Relaxed structures: Im-3m Fe(110) on P42/nmc HfO2(101)

8 cells of Fe(110) on 2 of HfO2(101), with [3-31] along [10-1]; the film is strained by +1.6% and −4.7% in the plane and +1.7% along its normal. The learned potential PET-MAD placed the film on the substrate, for up to three pairs of terminations. DFT then relaxed up to 6 Å on each side of the interface, with the rest of the substrate held and the rest of the film rigid, and the same atoms of each slab alone.

The interface (Fe48Hf28O56), relaxed in r2SCAN+rVV10:
132
Lattice="0 6.265 0 -7.1284 0 0 0 0 44.8" pbc="T T F"
O -5.362 5.683 6.707
O -1.798 5.683 6.707
O -3.564 2.238 6.911
O 0 2.238 6.911
Hf -5.352 1.302 7.542
Hf -1.788 1.302 7.542
Hf -7.116 4.524 7.638
Hf -3.552 4.524 7.638
O -5.343 3.644 8.223
O -1.779 3.644 8.223
O -3.57 0.114 8.467
O -0.006 0.114 8.467
O -5.35 1.509 9.609
O -1.786 1.509 9.609
O -7.126 4.261 9.872
O -3.562 4.261 9.872
Hf -7.127 0.277 10.512
Hf -3.563 0.277 10.512
Hf -5.347 3.38 10.468
Hf -1.783 3.38 10.468
O -5.346 5.679 11.095
O -1.782 5.679 11.095
O -3.564 2.149 11.362
O 0 2.149 11.362
O -5.346 3.565 12.552
O -1.782 3.565 12.552
O -3.564 0.022 12.836
O 0 0.022 12.836
Hf -3.564 2.3 13.427
Hf 0 2.3 13.427
Hf -5.346 5.433 13.427
Hf -1.782 5.433 13.427
O -5.346 1.446 14.018
O -1.782 1.446 14.018
O -3.564 4.168 14.302
O 0 4.168 14.302
O -5.346 5.593 15.483
O -1.782 5.593 15.483
O -3.564 2.05 15.767
O 0 2.05 15.767
Hf -5.346 1.196 16.358
Hf -1.782 1.196 16.358
Hf -3.564 4.328 16.358
Hf 0 4.328 16.358
O -5.346 3.474 16.949
O -1.782 3.474 16.949
O -3.564 6.196 17.233
O 0 6.196 17.233
O -5.346 1.356 18.414
O -1.782 1.356 18.414
O -3.564 4.077 18.699
O 0 4.077 18.699
Hf -3.564 0.091 19.289
Hf 0 0.091 19.289
Hf -5.346 3.223 19.289
Hf -1.782 3.223 19.289
O -5.346 5.502 19.88
O -1.782 5.502 19.88
O -3.564 1.959 20.164
O 0 1.959 20.164
O -1.772 3.397 21.343
O -5.391 3.398 21.358
O -3.55 6.064 21.636
O -0.004 6.101 21.656
Hf -7.106 2.125 22.231
Hf -3.527 2.076 22.197
Hf -5.348 5.266 22.214
Hf -1.777 5.246 22.3
O -5.297 1.246 22.774
O -1.776 1.255 22.809
O -3.544 3.908 23.114
O -0.083 4.007 23.15
O -5.323 5.368 24.274
O -1.941 5.493 24.417
O -7.05 1.769 24.461
O -3.544 1.738 24.729
Hf -3.554 4.086 25.146
Hf -5.347 0.972 25.235
Hf -1.654 1.105 25.247
Hf -7.054 4.183 25.198
O -1.718 3.236 25.524
O -5.372 3.199 25.808
O -6.988 6.016 26.176
O -4.047 5.687 26.43
Fe -1.723 3.243 27.607
Fe -6.216 2.541 27.784
Fe -5.345 0.157 27.902
Fe -0.869 0.924 27.883
Fe -3.519 1.714 27.906
Fe -4.421 4.036 27.888
Fe -2.653 5.618 27.887
Fe -0.062 4.877 27.978
Fe -6.669 0.563 29.923
Fe -2.211 1.338 29.906
Fe -4.895 2.125 29.893
Fe -0.433 2.908 29.857
Fe -3.089 3.672 29.878
Fe -5.771 4.459 29.917
Fe -1.337 5.255 29.938
Fe -3.996 6.036 29.925
Fe -0.881 0.955 31.949
Fe -3.55 1.733 31.947
Fe -6.228 2.518 31.945
Fe -1.764 3.296 31.938
Fe -4.436 4.076 31.947
Fe -5.332 0.166 31.956
Fe -7.114 4.864 31.954
Fe -2.659 5.644 31.958
Fe -6.667 0.559 33.999
Fe -2.212 1.343 33.999
Fe -4.885 2.126 33.999
Fe -0.43 2.909 33.999
Fe -3.103 3.692 33.999
Fe -5.776 4.475 33.999
Fe -1.321 5.258 33.999
Fe -3.994 6.041 33.999
Fe -5.331 0.168 36.051
Fe -0.875 0.951 36.051
Fe -3.549 1.734 36.051
Fe -6.222 2.517 36.051
Fe -1.767 3.3 36.051
Fe -4.44 4.083 36.051
Fe -7.113 4.867 36.051
Fe -2.658 5.65 36.051
Fe -6.667 0.559 38.104
Fe -2.212 1.343 38.104
Fe -4.885 2.126 38.104
Fe -0.43 2.909 38.104
Fe -3.103 3.692 38.104
Fe -5.776 4.475 38.104
Fe -1.321 5.258 38.104
Fe -3.994 6.041 38.104

The strained slab of Im-3m Fe(110) alone (Fe48), relaxed in r2SCAN+rVV10:
48
Lattice="0 6.265 0 -7.1284 0 0 0 0 24" pbc="T T F"
Fe -5.264 0.201 6.889
Fe -0.808 0.985 6.889
Fe -3.482 1.768 6.889
Fe -6.155 2.551 6.889
Fe -1.7 3.334 6.889
Fe -4.373 4.117 6.889
Fe -7.046 4.9 6.889
Fe -2.591 5.683 6.889
Fe -6.6 0.593 8.921
Fe -2.145 1.376 8.921
Fe -4.818 2.159 8.921
Fe -0.363 2.942 8.921
Fe -3.036 3.725 8.921
Fe -5.709 4.509 8.921
Fe -1.254 5.292 8.921
Fe -3.927 6.075 8.921
Fe -5.264 0.202 10.967
Fe -0.808 0.985 10.967
Fe -3.482 1.768 10.967
Fe -6.155 2.551 10.967
Fe -1.7 3.334 10.967
Fe -4.373 4.117 10.967
Fe -7.046 4.9 10.967
Fe -2.591 5.683 10.967
Fe -6.6 0.593 13.026
Fe -2.145 1.376 13.026
Fe -4.818 2.159 13.026
Fe -0.363 2.943 13.026
Fe -3.036 3.726 13.026
Fe -5.709 4.509 13.026
Fe -1.254 5.292 13.026
Fe -3.927 6.075 13.026
Fe -5.264 0.202 15.079
Fe -0.808 0.985 15.079
Fe -3.482 1.768 15.079
Fe -6.155 2.551 15.079
Fe -1.7 3.334 15.079
Fe -4.373 4.117 15.079
Fe -7.046 4.9 15.079
Fe -2.591 5.683 15.079
Fe -6.6 0.593 17.132
Fe -2.145 1.376 17.132
Fe -4.818 2.159 17.132
Fe -0.363 2.943 17.132
Fe -3.036 3.726 17.132
Fe -5.709 4.509 17.132
Fe -1.254 5.292 17.132
Fe -3.927 6.075 17.132
